Relaxed structures from a DFT study of acetic acid adsorbed on bare cubic TaN(100), distorted

They can include metastable forms and reference structures, such as a clean host or a free molecule. Learned potentials proposed many of the starting structures, and made any amorphous part.

A slab (2 C, 4 H, 48 N, 2 O and 48 Ta atoms), relaxed in r2SCAN+rVV10 with the first 32 atoms held:
104
Lattice="12.4087 0 0 0 12.4087 0 0 0 26" pbc="T T F"
N 0 0 5
N 3.102 0 5
N 6.204 0 5
N 9.306 0 5
Ta 1.551 1.551 5
Ta 4.653 1.551 5
Ta 7.755 1.551 5
Ta 10.858 1.551 5
N 0 3.102 5
N 3.102 3.102 5
N 6.204 3.102 5
N 9.306 3.102 5
Ta 1.551 4.653 5
Ta 4.653 4.653 5
Ta 7.755 4.653 5
Ta 10.858 4.653 5
N 0 6.204 5
N 3.102 6.204 5
N 6.204 6.204 5
N 9.306 6.204 5
Ta 1.551 7.755 5
Ta 4.653 7.755 5
Ta 7.755 7.755 5
Ta 10.858 7.755 5
N 0 9.306 5
N 3.102 9.306 5
N 6.204 9.306 5
N 9.306 9.306 5
Ta 1.551 10.858 5
Ta 4.653 10.858 5
Ta 7.755 10.858 5
Ta 10.858 10.858 5
Ta 9.171 0.004 7.116
N 4.619 1.346 7.104
N 10.859 1.378 7.15
N 1.587 1.725 7.095
N 7.769 1.725 7.145
Ta 3.315 3.068 7.142
Ta 9.453 3.095 7.111
N 1.607 4.456 7.105
N 7.752 4.496 7.115
N 4.604 4.822 7.13
N 10.853 4.819 7.138
Ta 9.158 6.205 7.115
N 4.597 7.586 7.132
N 10.861 7.573 7.135
N 1.603 7.943 7.105
N 7.747 7.907 7.118
Ta 3.312 9.336 7.147
Ta 9.444 9.287 7.116
N 1.58 10.669 7.095
N 7.773 10.686 7.138
N 10.846 11.017 7.149
N 4.623 11.059 7.099
Ta 6.307 0.003 7.235
Ta 6.056 3.102 7.197
Ta 12.324 3.101 7.234
Ta 0.153 6.197 7.198
Ta 2.895 6.2 7.159
Ta 6.051 9.302 7.185
Ta 12.319 9.299 7.234
Ta 0.149 12.402 7.208
Ta 2.895 12.401 7.166
Ta 6.306 6.215 7.271
Ta 7.626 1.436 9.242
Ta 4.761 1.481 9.218
Ta 1.434 1.613 9.217
Ta 10.983 1.663 9.242
Ta 10.993 4.538 9.236
Ta 1.443 4.584 9.221
Ta 4.762 4.74 9.237
Ta 4.772 7.643 9.237
Ta 1.439 7.816 9.221
Ta 10.981 7.86 9.232
Ta 10.98 10.739 9.242
Ta 1.434 10.791 9.216
Ta 4.758 10.932 9.211
Ta 7.626 10.975 9.235
N 3.143 3.118 9.349
N 9.314 3.11 9.335
Ta 7.645 4.764 9.308
N 9.336 6.2 9.299
N 3.142 9.283 9.342
N 9.31 9.296 9.339
N 3.06 6.201 9.391
Ta 7.651 7.653 9.389
N 3.063 12.407 9.387
N 9.297 12.407 9.355
N 6.224 3.091 9.524
N 6.216 9.315 9.497
N 12.377 6.2 9.557
N 12.371 12.404 9.558
N 6.169 -0.001 9.891
N 0.035 3.098 9.9
N 0.035 9.303 9.89
N 6.136 6.178 10.223
O 7.616 7.379 11.448
O 7.66 5.031 11.512
C 6.793 6.324 11.535
H 8.525 5.301 11.855
H 5.24 7.114 12.742
H 5.346 5.337 12.767
C 5.924 6.262 12.758
H 6.535 6.322 13.659

A slab (2 C, 4 H, 48 N, 2 O and 48 Ta atoms), relaxed in r2SCAN+rVV10 with the first 32 atoms held:
104
Lattice="12.4087 0 0 0 12.4087 0 0 0 26" pbc="T T F"
N 0 0 5
N 3.102 0 5
N 6.204 0 5
N 9.306 0 5
Ta 1.551 1.551 5
Ta 4.653 1.551 5
Ta 7.755 1.551 5
Ta 10.858 1.551 5
N 0 3.102 5
N 3.102 3.102 5
N 6.204 3.102 5
N 9.306 3.102 5
Ta 1.551 4.653 5
Ta 4.653 4.653 5
Ta 7.755 4.653 5
Ta 10.858 4.653 5
N 0 6.204 5
N 3.102 6.204 5
N 6.204 6.204 5
N 9.306 6.204 5
Ta 1.551 7.755 5
Ta 4.653 7.755 5
Ta 7.755 7.755 5
Ta 10.858 7.755 5
N 0 9.306 5
N 3.102 9.306 5
N 6.204 9.306 5
N 9.306 9.306 5
Ta 1.551 10.858 5
Ta 4.653 10.858 5
Ta 7.755 10.858 5
Ta 10.858 10.858 5
N 11.019 4.751 7.035
Ta 2.868 0.018 7.149
Ta 9.157 0.012 7.113
N 4.584 1.352 7.104
N 10.809 1.501 7.132
N 1.573 1.749 7.113
N 7.749 1.732 7.114
Ta 9.375 3.259 7.149
N 1.553 4.459 7.103
N 7.609 4.527 7.127
N 4.615 4.847 7.107
Ta 9.258 6.04 7.147
Ta 2.88 6.202 7.146
N 4.596 7.566 7.108
N 10.837 7.574 7.137
N 7.812 7.828 7.128
N 1.608 7.965 7.104
Ta 9.452 9.315 7.105
N 1.584 10.684 7.101
N 4.601 11.032 7.107
N 10.846 11.051 7.138
Ta 0.139 0.036 7.179
Ta 3.3 3.111 7.153
Ta 6.015 3.102 7.204
Ta 0.175 6.208 7.2
Ta 3.315 9.3 7.157
Ta 6.061 9.281 7.19
Ta 12.313 9.312 7.221
N 7.765 10.675 7.152
Ta 6.279 12.396 7.218
Ta 6.272 6.196 7.307
Ta 12.309 3.079 7.401
Ta 4.752 1.444 9.219
Ta 7.596 1.423 9.22
Ta 1.397 1.623 9.241
Ta 1.427 4.659 9.225
Ta 4.75 4.68 9.225
Ta 7.666 7.635 9.228
Ta 4.765 7.708 9.223
Ta 1.426 7.854 9.219
Ta 10.994 7.889 9.238
Ta 10.978 10.731 9.233
Ta 1.431 10.756 9.212
Ta 4.769 10.934 9.222
Ta 7.617 10.967 9.246
N 9.178 3.01 9.261
N 9.337 6.29 9.316
N 9.315 9.315 9.345
N 3.055 12.394 9.348
N 3.116 3.094 9.353
Ta 10.77 4.6 9.382
Ta 7.693 4.716 9.363
N 3.061 6.216 9.361
N 3.14 9.313 9.373
N 9.274 12.389 9.351
Ta 10.884 1.639 9.474
N 6.199 3.083 9.541
N 12.371 6.229 9.531
N 6.248 9.295 9.54
N 12.38 12.395 9.464
N 0.013 3.18 9.764
N 6.148 6.21 9.815
N 0.02 9.32 9.943
N 6.165 12.392 9.935
O 8.515 4.66 11.342
O 10.747 1.554 11.415
C 9.794 4.581 11.376
H 10.158 0.87 11.751
C 10.413 4.491 12.726
H 10.96 3.543 12.772
H 11.157 5.286 12.841
H 9.675 4.543 13.529

A slab (2 C, 4 H, 48 N, 2 O and 48 Ta atoms), relaxed in r2SCAN+rVV10 with the first 32 atoms held:
104
Lattice="12.4087 0 0 0 12.4087 0 0 0 26" pbc="T T F"
N 0 0 5
N 3.102 0 5
N 6.204 0 5
N 9.306 0 5
Ta 1.551 1.551 5
Ta 4.653 1.551 5
Ta 7.755 1.551 5
Ta 10.858 1.551 5
N 0 3.102 5
N 3.102 3.102 5
N 6.204 3.102 5
N 9.306 3.102 5
Ta 1.551 4.653 5
Ta 4.653 4.653 5
Ta 7.755 4.653 5
Ta 10.858 4.653 5
N 0 6.204 5
N 3.102 6.204 5
N 6.204 6.204 5
N 9.306 6.204 5
Ta 1.551 7.755 5
Ta 4.653 7.755 5
Ta 7.755 7.755 5
Ta 10.858 7.755 5
N 0 9.306 5
N 3.102 9.306 5
N 6.204 9.306 5
N 9.306 9.306 5
Ta 1.551 10.858 5
Ta 4.653 10.858 5
Ta 7.755 10.858 5
Ta 10.858 10.858 5
Ta 2.922 0.001 7.144
N 4.615 1.378 7.109
N 10.805 1.396 7.086
N 1.555 1.726 7.143
N 7.774 1.744 7.138
N 1.582 4.465 7.138
N 7.773 4.471 7.146
N 4.602 4.826 7.1
N 10.808 4.836 7.1
Ta 2.913 6.21 7.13
Ta 9.118 6.212 7.134
N 4.606 7.586 7.099
N 10.816 7.575 7.103
N 1.572 7.949 7.144
N 7.759 7.941 7.144
N 1.552 10.688 7.147
N 7.773 10.666 7.14
N 4.61 11.033 7.109
N 10.803 11.01 7.082
Ta 9.118 12.407 7.12
Ta 0.027 0.008 7.241
Ta 6.281 -0.001 7.214
Ta 3.287 3.098 7.152
Ta 6.071 3.106 7.2
Ta 9.494 3.109 7.17
Ta 12.267 3.103 7.197
Ta 0.084 6.207 7.21
Ta 6.288 6.204 7.215
Ta 3.281 9.311 7.152
Ta 6.065 9.307 7.202
Ta 9.481 9.289 7.167
Ta 12.265 9.308 7.218
Ta 7.61 1.448 9.24
Ta 1.446 1.464 9.241
Ta 4.751 1.471 9.224
Ta 4.755 4.718 9.214
Ta 10.963 4.715 9.213
Ta 1.418 4.755 9.237
Ta 7.613 4.754 9.246
Ta 1.415 7.657 9.244
Ta 4.755 7.689 9.214
Ta 7.615 7.651 9.245
Ta 10.963 7.698 9.219
Ta 1.46 10.929 9.246
Ta 4.748 10.94 9.224
Ta 7.601 10.958 9.243
N 3.106 3.087 9.308
N 9.316 3.095 9.301
N 3.102 9.323 9.314
N 9.32 9.314 9.3
Ta 10.966 10.932 9.29
N 3.087 0.001 9.45
Ta 10.948 1.474 9.35
N 3.073 6.205 9.411
N 9.278 6.202 9.408
N 9.25 12.399 9.354
N 0.047 3.114 9.533
N 6.22 3.1 9.561
N 0.044 9.296 9.563
N 6.218 9.307 9.562
N 6.18 -0.001 9.93
N 6.168 6.205 9.912
N 12.378 6.204 9.9
N 0.086 12.39 10.187
O 11.013 1.184 11.415
C 11.836 0.132 11.495
O 10.969 11.23 11.484
H 10.103 11.507 11.82
C 0.292 0.066 12.722
H 0.973 0.919 12.712
H 0.871 11.55 12.732
H 12.085 0.123 13.621

A slab (2 C, 4 H, 48 N, 2 O and 48 Ta atoms), relaxed in r2SCAN+rVV10 with the first 32 atoms held:
104
Lattice="12.4087 0 0 0 12.4087 0 0 0 26" pbc="T T F"
N 0 0 5
N 3.102 0 5
N 6.204 0 5
N 9.306 0 5
Ta 1.551 1.551 5
Ta 4.653 1.551 5
Ta 7.755 1.551 5
Ta 10.858 1.551 5
N 0 3.102 5
N 3.102 3.102 5
N 6.204 3.102 5
N 9.306 3.102 5
Ta 1.551 4.653 5
Ta 4.653 4.653 5
Ta 7.755 4.653 5
Ta 10.858 4.653 5
N 0 6.204 5
N 3.102 6.204 5
N 6.204 6.204 5
N 9.306 6.204 5
Ta 1.551 7.755 5
Ta 4.653 7.755 5
Ta 7.755 7.755 5
Ta 10.858 7.755 5
N 0 9.306 5
N 3.102 9.306 5
N 6.204 9.306 5
N 9.306 9.306 5
Ta 1.551 10.858 5
Ta 4.653 10.858 5
Ta 7.755 10.858 5
Ta 10.858 10.858 5
N 4.492 4.751 7.035
Ta 0.234 0.017 7.149
Ta 6.353 0.012 7.113
N 10.927 1.351 7.104
N 4.701 1.501 7.132
N 1.529 1.749 7.113
N 7.762 1.732 7.114
Ta 6.135 3.259 7.15
N 1.549 4.459 7.103
N 7.901 4.526 7.127
N 10.896 4.846 7.107
Ta 6.253 6.04 7.146
Ta 0.222 6.202 7.146
N 4.674 7.574 7.137
N 10.914 7.566 7.108
N 7.699 7.827 7.128
N 1.494 7.964 7.104
Ta 6.059 9.316 7.105
N 1.518 10.684 7.101
N 10.91 11.032 7.107
N 4.664 11.05 7.138
Ta 2.963 0.036 7.179
Ta 9.495 3.102 7.204
Ta 12.211 3.111 7.153
Ta 2.927 6.208 7.2
Ta 3.197 9.312 7.221
Ta 9.45 9.281 7.191
Ta 12.196 9.3 7.157
N 7.747 10.675 7.153
Ta 9.232 12.396 7.218
Ta 9.239 6.195 7.307
Ta 3.202 3.079 7.401
Ta 7.915 1.423 9.22
Ta 10.759 1.444 9.219
Ta 1.706 1.624 9.241
Ta 1.675 4.658 9.225
Ta 10.761 4.681 9.226
Ta 7.845 7.635 9.228
Ta 10.745 7.708 9.223
Ta 1.676 7.854 9.219
Ta 4.517 7.888 9.238
Ta 4.533 10.73 9.233
Ta 1.671 10.756 9.212
Ta 10.741 10.934 9.222
Ta 7.894 10.967 9.246
N 6.332 3.01 9.262
N 6.174 6.289 9.315
N 6.196 9.315 9.345
N 0.047 12.394 9.348
N 12.395 3.094 9.353
Ta 4.742 4.6 9.382
Ta 7.82 4.716 9.363
N 0.041 6.216 9.36
N 12.371 9.313 9.373
N 6.237 12.388 9.351
Ta 4.626 1.638 9.475
N 9.313 3.083 9.54
N 3.14 6.228 9.532
N 9.263 9.295 9.541
N 3.13 12.395 9.464
N 3.089 3.18 9.764
N 9.363 6.211 9.817
N 3.082 9.32 9.943
N 9.345 12.392 9.934
O 6.997 4.663 11.342
O 4.763 1.551 11.416
C 5.718 4.585 11.376
H 5.356 0.872 11.754
C 5.1 4.5 12.726
H 4.583 3.535 12.785
H 4.329 5.27 12.827
H 5.834 4.586 13.529

A slab (2 C, 4 H, 48 N, 2 O and 48 Ta atoms), relaxed in r2SCAN+rVV10 with the first 32 atoms held:
104
Lattice="12.4087 0 0 0 12.4087 0 0 0 26" pbc="T T F"
N 0 0 5
N 3.102 0 5
N 6.204 0 5
N 9.306 0 5
Ta 1.551 1.551 5
Ta 4.653 1.551 5
Ta 7.755 1.551 5
Ta 10.858 1.551 5
N 0 3.102 5
N 3.102 3.102 5
N 6.204 3.102 5
N 9.306 3.102 5
Ta 1.551 4.653 5
Ta 4.653 4.653 5
Ta 7.755 4.653 5
Ta 10.858 4.653 5
N 0 6.204 5
N 3.102 6.204 5
N 6.204 6.204 5
N 9.306 6.204 5
Ta 1.551 7.755 5
Ta 4.653 7.755 5
Ta 7.755 7.755 5
Ta 10.858 7.755 5
N 0 9.306 5
N 3.102 9.306 5
N 6.204 9.306 5
N 9.306 9.306 5
Ta 1.551 10.858 5
Ta 4.653 10.858 5
Ta 7.755 10.858 5
Ta 10.858 10.858 5
N 4.585 1.354 7.1
N 10.834 1.384 7.148
N 1.595 1.749 7.098
N 7.783 1.704 7.136
Ta 3.329 3.121 7.133
Ta 9.449 3.12 7.124
N 1.602 4.487 7.097
N 7.749 4.453 7.053
N 4.676 4.838 7.141
N 10.856 4.832 7.127
Ta 9.139 6.192 7.141
N 4.682 7.553 7.071
N 10.843 7.591 7.121
N 1.595 7.926 7.112
N 7.753 7.933 7.088
Ta 9.441 9.313 7.13
N 1.592 10.67 7.106
N 4.583 11.045 7.112
N 10.857 11.029 7.149
Ta 9.158 12.383 7.115
Ta 0.136 0.006 7.19
Ta 2.868 0.001 7.157
Ta 6.052 3.099 7.213
Ta 12.322 3.108 7.22
Ta 0.151 6.214 7.191
Ta 2.939 6.204 7.16
Ta 3.293 9.287 7.155
Ta 6.064 9.305 7.225
Ta 12.323 9.307 7.224
N 7.75 10.682 7.157
Ta 6.283 12.403 7.224
Ta 6.396 6.176 7.252
Ta 7.632 1.443 9.236
Ta 4.764 1.501 9.209
Ta 1.427 1.627 9.212
Ta 10.983 1.661 9.243
Ta 10.98 4.547 9.227
Ta 1.419 4.58 9.21
Ta 1.426 7.844 9.227
Ta 4.663 7.887 9.179
Ta 10.979 7.861 9.224
Ta 10.976 10.745 9.246
Ta 1.438 10.776 9.226
Ta 4.758 10.948 9.228
N 3.097 3.067 9.321
N 3.051 6.214 9.331
N 9.401 6.23 9.282
Ta 7.703 7.649 9.335
Ta 7.623 10.973 9.252
N 3.062 0.013 9.354
N 9.296 0.001 9.35
N 9.329 3.095 9.361
Ta 4.729 4.65 9.436
Ta 7.707 4.786 9.387
N 6.056 6.268 9.427
N 9.318 9.319 9.379
N 6.27 3.094 9.532
N 12.395 6.214 9.537
N 3.114 9.356 9.453
N 12.37 12.402 9.547
N 6.233 9.325 9.574
N 6.169 0.015 9.901
N 0.019 3.099 9.909
N 0.009 9.312 9.922
O 4.56 4.586 11.376
C 7.744 5.694 11.389
O 7.767 6.981 11.357
H 4.072 5.292 11.812
C 7.669 5.069 12.737
H 8.402 4.261 12.824
H 6.682 4.595 12.817
H 7.8 5.793 13.544

A slab (48 N and 48 Ta atoms), relaxed in r2SCAN+rVV10 with the first 32 atoms held:
96
Lattice="12.4087 0 0 0 12.4087 0 0 0 22" pbc="T T F"
N 0 0 5
N 3.102 0 5
N 6.204 0 5
N 9.306 0 5
Ta 1.551 1.551 5
Ta 4.653 1.551 5
Ta 7.755 1.551 5
Ta 10.858 1.551 5
N 0 3.102 5
N 3.102 3.102 5
N 6.204 3.102 5
N 9.306 3.102 5
Ta 1.551 4.653 5
Ta 4.653 4.653 5
Ta 7.755 4.653 5
Ta 10.858 4.653 5
N 0 6.204 5
N 3.102 6.204 5
N 6.204 6.204 5
N 9.306 6.204 5
Ta 1.551 7.755 5
Ta 4.653 7.755 5
Ta 7.755 7.755 5
Ta 10.858 7.755 5
N 0 9.306 5
N 3.102 9.306 5
N 6.204 9.306 5
N 9.306 9.306 5
Ta 1.551 10.858 5
Ta 4.653 10.858 5
Ta 7.755 10.858 5
Ta 10.858 10.858 5
Ta 9.165 0 7.114
N 4.608 1.361 7.102
N 10.849 1.38 7.145
N 1.597 1.74 7.102
N 7.765 1.722 7.146
Ta 9.449 3.102 7.114
N 1.599 4.464 7.103
N 7.764 4.481 7.145
N 4.605 4.841 7.102
N 10.848 4.825 7.145
Ta 9.163 6.204 7.114
N 4.606 7.566 7.102
N 10.848 7.583 7.145
N 1.597 7.945 7.102
N 7.764 7.926 7.145
Ta 9.449 9.307 7.114
N 1.597 10.668 7.101
N 7.765 10.686 7.145
N 4.607 11.047 7.102
N 10.848 11.029 7.145
Ta 0.149 0 7.195
Ta 2.886 0 7.16
Ta 6.294 -0.001 7.231
Ta 3.32 3.1 7.16
Ta 6.056 3.102 7.195
Ta 12.321 3.103 7.23
Ta 0.148 6.204 7.194
Ta 2.884 6.205 7.16
Ta 6.292 6.203 7.229
Ta 3.319 9.307 7.16
Ta 6.056 9.306 7.195
Ta 12.32 9.306 7.23
Ta 7.628 1.434 9.243
Ta 4.771 1.473 9.221
Ta 1.431 1.629 9.221
Ta 10.985 1.668 9.243
Ta 10.985 4.537 9.243
Ta 1.432 4.574 9.222
Ta 4.773 4.732 9.221
Ta 7.628 4.769 9.243
Ta 7.628 7.639 9.242
Ta 4.773 7.676 9.221
Ta 1.432 7.834 9.221
Ta 10.985 7.872 9.243
Ta 10.985 10.74 9.243
Ta 1.432 10.78 9.221
Ta 4.771 10.934 9.221
Ta 7.628 10.974 9.243
N 9.296 0 9.348
N 9.317 3.102 9.348
N 9.295 6.204 9.347
N 9.316 9.306 9.348
N 3.067 0 9.364
N 3.137 3.102 9.364
N 3.066 6.204 9.362
N 3.137 9.306 9.364
N 12.375 0 9.544
N 6.236 3.101 9.545
N 12.377 6.204 9.544
N 6.236 9.306 9.544
N 6.176 -0.001 9.914
N 0.026 3.102 9.919
N 6.178 6.204 9.918
N 0.027 9.306 9.917

A slab (2 C, 4 H, 48 N, 2 O and 48 Ta atoms), relaxed in rev-vdW-DF2 with the first 32 atoms held:
104
Lattice="12.4534 0 0 0 12.4534 0 0 0 26.0936" pbc="T T F"
N 0 0 5.018
N 3.113 0 5.018
N 6.226 0 5.018
N 9.339 0 5.018
Ta 1.557 1.557 5.018
Ta 4.67 1.557 5.018
Ta 7.783 1.557 5.018
Ta 10.897 1.557 5.018
N 0 3.113 5.018
N 3.113 3.113 5.018
N 6.226 3.113 5.018
N 9.339 3.113 5.018
Ta 1.557 4.67 5.018
Ta 4.67 4.67 5.018
Ta 7.783 4.67 5.018
Ta 10.897 4.67 5.018
N 0 6.226 5.018
N 3.113 6.226 5.018
N 6.226 6.226 5.018
N 9.339 6.226 5.018
Ta 1.557 7.783 5.018
Ta 4.67 7.783 5.018
Ta 7.783 7.783 5.018
Ta 10.897 7.783 5.018
N 0 9.339 5.018
N 3.113 9.339 5.018
N 6.226 9.339 5.018
N 9.339 9.339 5.018
Ta 1.557 10.897 5.018
Ta 4.67 10.897 5.018
Ta 7.783 10.897 5.018
Ta 10.897 10.897 5.018
N 4.666 1.369 7.148
N 7.783 4.511 7.139
N 7.783 7.937 7.137
N 4.67 11.081 7.145
Ta 9.198 0 7.164
N 10.887 1.388 7.16
N 1.57 1.721 7.154
N 7.8 1.731 7.166
Ta 3.292 3.078 7.161
Ta 6.101 3.12 7.236
Ta 9.491 3.113 7.16
N 1.588 4.48 7.153
N 4.63 4.821 7.162
N 10.891 4.839 7.155
Ta 2.95 6.224 7.191
Ta 9.178 6.225 7.159
N 4.625 7.632 7.161
N 10.891 7.607 7.151
N 1.587 7.969 7.153
Ta 6.1 9.329 7.223
Ta 9.485 9.332 7.164
Ta 3.29 9.374 7.164
N 1.564 10.725 7.154
N 7.798 10.722 7.162
N 10.884 11.06 7.162
Ta 2.957 12.449 7.186
Ta 6.344 0.002 7.266
Ta 12.347 3.11 7.256
Ta 0.131 6.224 7.254
Ta 6.319 6.235 7.275
Ta 12.344 9.339 7.256
Ta 0.12 12.451 7.259
Ta 1.464 1.516 9.27
Ta 4.745 1.523 9.264
Ta 7.682 1.47 9.277
Ta 10.985 1.602 9.267
Ta 10.996 4.612 9.26
Ta 1.488 4.699 9.267
Ta 4.753 4.751 9.287
Ta 7.679 4.764 9.347
Ta 4.761 7.687 9.282
Ta 1.484 7.75 9.267
Ta 10.985 7.835 9.255
Ta 1.466 10.933 9.27
Ta 4.741 10.939 9.258
Ta 10.987 10.851 9.269
Ta 7.682 10.99 9.273
N 9.339 0 9.435
N 3.147 3.13 9.373
N 9.342 3.124 9.386
N 9.373 6.221 9.366
Ta 7.689 7.704 9.409
N 3.148 9.321 9.367
N 9.342 9.332 9.389
N 3.085 0 9.483
N 3.08 6.226 9.503
N 6.225 9.35 9.54
N 6.232 3.107 9.565
N 0.053 3.11 9.702
N 12.415 6.224 9.668
N 0.051 9.337 9.697
N 12.413 12.451 9.708
N 6.19 0.002 9.8
N 6.154 6.212 10.239
O 7.672 5.045 11.549
O 7.628 7.421 11.481
C 6.796 6.368 11.561
H 8.545 5.318 11.901
H 5.334 5.372 12.789
C 5.915 6.305 12.782
H 5.225 7.162 12.761
H 6.524 6.368 13.694

A slab (2 C, 4 H, 48 N, 2 O and 48 Ta atoms), relaxed in vdW-DF2 with the first 32 atoms held:
104
Lattice="12.7711 0 0 0 12.7711 0 0 0 26.7592" pbc="T T F"
N 0 0 5.146
N 3.193 0 5.146
N 6.385 0 5.146
N 9.578 0 5.146
Ta 1.596 1.596 5.146
Ta 4.789 1.596 5.146
Ta 7.981 1.596 5.146
Ta 11.175 1.596 5.146
N 0 3.193 5.146
N 3.193 3.193 5.146
N 6.385 3.193 5.146
N 9.578 3.193 5.146
Ta 1.596 4.789 5.146
Ta 4.789 4.789 5.146
Ta 7.981 4.789 5.146
Ta 11.175 4.789 5.146
N 0 6.385 5.146
N 3.193 6.385 5.146
N 6.385 6.385 5.146
N 9.578 6.385 5.146
Ta 1.596 7.981 5.146
Ta 4.789 7.981 5.146
Ta 7.981 7.981 5.146
Ta 11.175 7.981 5.146
N 0 9.578 5.146
N 3.193 9.578 5.146
N 6.385 9.578 5.146
N 9.578 9.578 5.146
Ta 1.596 11.175 5.146
Ta 4.789 11.175 5.146
Ta 7.981 11.175 5.146
Ta 11.175 11.175 5.146
Ta 9.487 0.083 7.328
N 4.745 1.422 7.319
N 1.656 1.757 7.322
Ta 9.686 3.117 7.321
N 1.669 4.575 7.321
N 8.021 4.759 7.314
N 11.161 4.911 7.337
N 4.775 7.808 7.331
N 1.669 8.15 7.331
N 7.85 8.083 7.283
Ta 9.637 9.394 7.342
Ta 3.437 9.607 7.345
N 1.664 10.979 7.314
N 4.737 11.396 7.328
N 11.221 1.419 7.412
N 7.942 1.78 7.37
Ta 3.45 3.211 7.356
Ta 6.208 3.236 7.387
N 4.76 4.976 7.422
Ta 0.214 6.357 7.404
Ta 2.995 6.368 7.385
Ta 9.531 6.554 7.369
N 11.319 7.832 7.397
Ta 6.207 9.607 7.391
N 8.039 11.034 7.357
N 11.117 11.241 7.365
Ta 0.171 12.739 7.418
Ta 2.958 12.756 7.38
Ta 6.457 0.011 7.492
Ta 12.726 3.165 7.493
Ta 12.743 9.562 7.515
Ta 6.469 6.383 7.623
Ta 4.927 1.502 9.521
Ta 1.46 1.683 9.54
Ta 1.497 4.663 9.531
Ta 11.364 4.665 9.522
Ta 4.895 7.967 9.55
Ta 11.316 11 9.541
Ta 1.45 11.066 9.538
Ta 4.934 11.314 9.537
Ta 7.824 11.319 9.543
N 3.17 0.003 9.603
N 9.525 0.001 9.598
Ta 7.828 1.441 9.554
Ta 11.343 1.747 9.583
N 3.217 3.174 9.561
N 9.617 3.228 9.572
Ta 4.997 4.991 9.622
N 3.182 6.391 9.631
N 9.68 6.356 9.575
Ta 1.485 8.07 9.55
Ta 11.352 8.093 9.574
N 3.217 9.582 9.572
N 9.614 9.555 9.597
N 6.399 3.207 9.711
Ta 7.928 7.852 9.663
Ta 7.994 4.866 9.808
N 0.014 6.372 9.812
N 6.393 9.61 9.759
N 12.709 12.754 9.8
N 6.365 0.014 10.287
N 0.054 3.191 10.278
N 0.046 9.572 10.278
N 6.191 6.569 10.723
O 8.127 4.739 11.776
O 7.651 7.855 11.836
C 6.591 7.106 11.925
H 8.8 4.157 12.162
H 4.967 6.435 13.164
C 6.001 6.766 13.262
H 6.592 5.949 13.689
H 6.057 7.621 13.936

A slab (2 C, 4 H, 48 N, 2 O and 48 Ta atoms), relaxed in rev-vdW-DF2 with the first 32 atoms held:
104
Lattice="12.4534 0 0 0 12.4534 0 0 0 26.0936" pbc="T T F"
N 0 0 5.018
N 3.113 0 5.018
N 6.226 0 5.018
N 9.339 0 5.018
Ta 1.557 1.557 5.018
Ta 4.67 1.557 5.018
Ta 7.783 1.557 5.018
Ta 10.897 1.557 5.018
N 0 3.113 5.018
N 3.113 3.113 5.018
N 6.226 3.113 5.018
N 9.339 3.113 5.018
Ta 1.557 4.67 5.018
Ta 4.67 4.67 5.018
Ta 7.783 4.67 5.018
Ta 10.897 4.67 5.018
N 0 6.226 5.018
N 3.113 6.226 5.018
N 6.226 6.226 5.018
N 9.339 6.226 5.018
Ta 1.557 7.783 5.018
Ta 4.67 7.783 5.018
Ta 7.783 7.783 5.018
Ta 10.897 7.783 5.018
N 0 9.339 5.018
N 3.113 9.339 5.018
N 6.226 9.339 5.018
N 9.339 9.339 5.018
Ta 1.557 10.897 5.018
Ta 4.67 10.897 5.018
Ta 7.783 10.897 5.018
Ta 10.897 10.897 5.018
N 1.572 1.741 7.147
N 1.578 4.497 7.138
N 7.782 4.473 7.082
N 10.88 4.844 7.149
N 4.676 7.607 7.125
N 10.876 7.609 7.145
N 7.778 7.963 7.118
N 1.569 10.717 7.148
Ta 0.12 0.002 7.24
Ta 2.927 0 7.175
N 4.638 1.371 7.152
N 10.883 1.387 7.17
N 7.801 1.713 7.16
Ta 3.297 3.121 7.156
Ta 9.481 3.118 7.173
N 4.684 4.831 7.162
Ta 0.124 6.233 7.236
Ta 2.967 6.211 7.182
Ta 6.396 6.202 7.229
Ta 9.158 6.219 7.178
N 1.591 7.946 7.153
Ta 3.278 9.347 7.172
Ta 9.477 9.335 7.185
Ta 12.347 9.333 7.244
N 7.786 10.727 7.17
N 4.644 11.085 7.159
N 10.893 11.058 7.167
Ta 9.193 12.439 7.158
Ta 6.09 3.12 7.267
Ta 12.338 3.116 7.251
Ta 6.103 9.341 7.258
Ta 6.335 12.451 7.263
Ta 1.457 4.671 9.246
Ta 4.705 7.899 9.236
Ta 1.469 1.546 9.255
Ta 7.702 1.497 9.268
Ta 4.752 1.572 9.255
Ta 10.987 1.607 9.274
Ta 10.988 4.6 9.255
N 9.421 6.25 9.333
Ta 1.464 7.8 9.265
Ta 10.985 7.852 9.255
Ta 10.986 10.833 9.277
Ta 1.479 10.883 9.261
Ta 4.733 10.911 9.269
Ta 7.696 10.966 9.277
N 3.086 0.005 9.435
N 9.342 -0.001 9.424
N 3.094 3.084 9.376
N 9.358 3.105 9.43
Ta 7.746 4.789 9.424
N 3.067 6.238 9.41
N 6.107 6.27 9.407
Ta 7.746 7.722 9.376
Ta 4.712 4.63 9.476
N 3.113 9.367 9.478
N 9.35 9.357 9.454
N 6.294 3.109 9.599
N 12.428 6.233 9.627
N 6.252 9.363 9.636
N 12.423 12.442 9.649
N 6.184 0.007 9.73
N 0.036 3.101 9.74
N 0.028 9.345 9.769
O 4.596 4.608 11.43
C 7.764 5.717 11.421
O 7.78 7.014 11.384
H 3.942 5.193 11.852
C 7.685 5.099 12.778
H 8.399 4.265 12.868
H 6.675 4.658 12.877
H 7.847 5.833 13.583
